Relaxed structures from a DFT study of Sn(NMe2)4 adsorbed on bare NiSi(010), in the setting Pnma, whose b is the shortest axis

They can include metastable forms and reference structures, such as a clean host or a free molecule. Learned potentials proposed many of the starting structures, and made any amorphous part.

A slab (80 Ni and 80 Si atoms), relaxed in r2SCAN+rVV10 with the first 64 atoms held:
160
Lattice="15.057 0 0 -1.2938 15.0013 0 0 0 24" pbc="T T F"
Si 0.959 0.353 5
Si 8.488 0.353 5
Si 4.033 0.986 5
Si 11.562 0.986 5
Ni 6.283 1.199 5
Ni 13.811 1.199 5
Ni 0.978 2.612 5
Ni 8.506 2.612 5
Si 4.4 4.103 5
Si 11.929 4.103 5
Si -0.054 4.736 5
Si 7.474 4.736 5
Ni 2.195 4.949 5
Ni 9.724 4.949 5
Ni 4.419 6.363 5
Ni 11.947 6.363 5
Si 0.312 7.853 5
Si 7.841 7.853 5
Si 3.386 8.487 5
Si 10.915 8.487 5
Ni 5.636 8.699 5
Ni 13.165 8.699 5
Ni 0.331 10.113 5
Ni 7.859 10.113 5
Si 3.753 11.604 5
Si 11.282 11.604 5
Si -0.701 12.237 5
Si 6.827 12.237 5
Ni 1.548 12.45 5
Ni 9.077 12.45 5
Ni 3.772 13.863 5
Ni 11.3 13.863 5
Ni 2.463 1.138 6.674
Ni 9.991 1.138 6.674
Ni 4.686 2.551 6.674
Ni 12.215 2.551 6.674
Si 6.936 2.764 6.674
Si 14.464 2.764 6.674
Si 2.482 3.398 6.674
Si 10.01 3.398 6.674
Ni 5.904 4.888 6.674
Ni 13.432 4.888 6.674
Ni 0.599 6.302 6.674
Ni 8.127 6.302 6.674
Si 2.848 6.515 6.674
Si 10.377 6.515 6.674
Si 5.922 7.148 6.674
Si 13.451 7.148 6.674
Ni 1.816 8.639 6.674
Ni 9.344 8.639 6.674
Ni 4.04 10.052 6.674
Ni 11.568 10.052 6.674
Si 6.289 10.265 6.674
Si 13.818 10.265 6.674
Si 1.835 10.898 6.674
Si 9.363 10.898 6.674
Ni 5.257 12.389 6.674
Ni 12.785 12.389 6.674
Ni -0.048 13.802 6.674
Ni 7.48 13.802 6.674
Si 2.201 14.015 6.674
Si 9.73 14.015 6.674
Si 5.275 14.649 6.674
Si 12.804 14.649 6.674
Si 0.841 0.464 8.197
Si 4.154 0.876 8.197
Si 4.282 4.215 8.197
Si 7.595 4.629 8.198
Si 7.721 7.964 8.198
Si 11.036 8.377 8.197
Si 11.163 11.715 8.197
Si -0.581 12.129 8.197
Si 8.576 0.297 8.424
Si 11.499 1.069 8.424
Ni 6.378 1.155 8.356
Ni 13.756 1.278 8.368
Ni 8.589 2.563 8.369
Ni 0.927 2.702 8.355
Si 12.016 4.047 8.424
Si -0.117 4.819 8.425
Ni 9.817 4.906 8.354
Ni 2.139 5.028 8.37
Ni 12.031 6.313 8.367
Ni 4.368 6.453 8.353
Si 0.401 7.797 8.425
Si 3.324 8.57 8.423
Ni 13.259 8.655 8.356
Ni 5.58 8.778 8.368
Ni 0.414 10.064 8.369
Ni 7.808 10.202 8.356
Si 3.842 11.546 8.425
Si 6.763 12.319 8.425
Ni 1.643 12.406 8.354
Ni 9.02 12.528 8.369
Ni 3.855 13.813 8.369
Ni 11.249 13.954 8.354
Ni 2.477 1.131 9.636
Ni 4.68 2.564 9.634
Ni 5.917 4.884 9.636
Ni 8.12 6.315 9.638
Ni 9.358 8.631 9.636
Ni 11.561 10.064 9.634
Ni 12.798 12.384 9.635
Ni -0.055 13.816 9.636
Si 6.9 2.839 9.913
Si 2.559 3.367 9.913
Si 10.341 6.586 9.913
Si 5.997 7.119 9.914
Si 13.781 10.34 9.913
Si 9.44 10.867 9.912
Si 2.166 14.088 9.912
Si 12.88 14.62 9.913
Si 14.5 2.691 10.164
Si 9.936 3.429 10.163
Si 2.887 6.443 10.164
Si 13.372 7.174 10.166
Si 6.324 10.189 10.167
Si 1.759 10.927 10.163
Si 9.767 13.943 10.164
Si 5.2 14.675 10.165
Ni 10.067 1.137 10.251
Ni 12.206 2.626 10.251
Ni 13.506 4.886 10.251
Ni 0.592 6.377 10.252
Ni 1.891 8.636 10.252
Ni 4.03 10.124 10.252
Ni 5.331 12.385 10.252
Ni 7.473 13.876 10.251
Ni 5.993 1.521 11.518
Ni 1.326 2.349 11.52
Ni 9.432 5.274 11.523
Ni 4.77 6.098 11.525
Ni 12.872 9.024 11.519
Ni 8.21 9.85 11.521
Ni 1.257 12.773 11.519
Ni 11.65 13.6 11.522
Si 1.198 0.024 11.589
Si 8.188 0.707 11.621
Si 11.939 0.717 11.626
Ni 14.14 1.009 11.607
Si 3.685 1.196 11.589
Ni 8.291 2.925 11.605
Si 4.638 3.772 11.587
Si 0.324 4.467 11.622
Si 11.627 4.456 11.628
Ni 2.524 4.76 11.604
Si 7.125 4.947 11.589
Ni 11.726 6.675 11.609
Si 8.082 7.524 11.591
Si 0.01 8.21 11.618
Si 3.765 8.215 11.63
Ni 5.966 8.506 11.608
Si 10.565 8.698 11.591
Ni 0.114 10.427 11.607
Si 11.521 11.273 11.588
Si 3.451 11.956 11.624
Si 7.207 11.966 11.622
Ni 9.407 12.259 11.604
Si -1.051 12.451 11.59
Ni 3.554 14.174 11.606
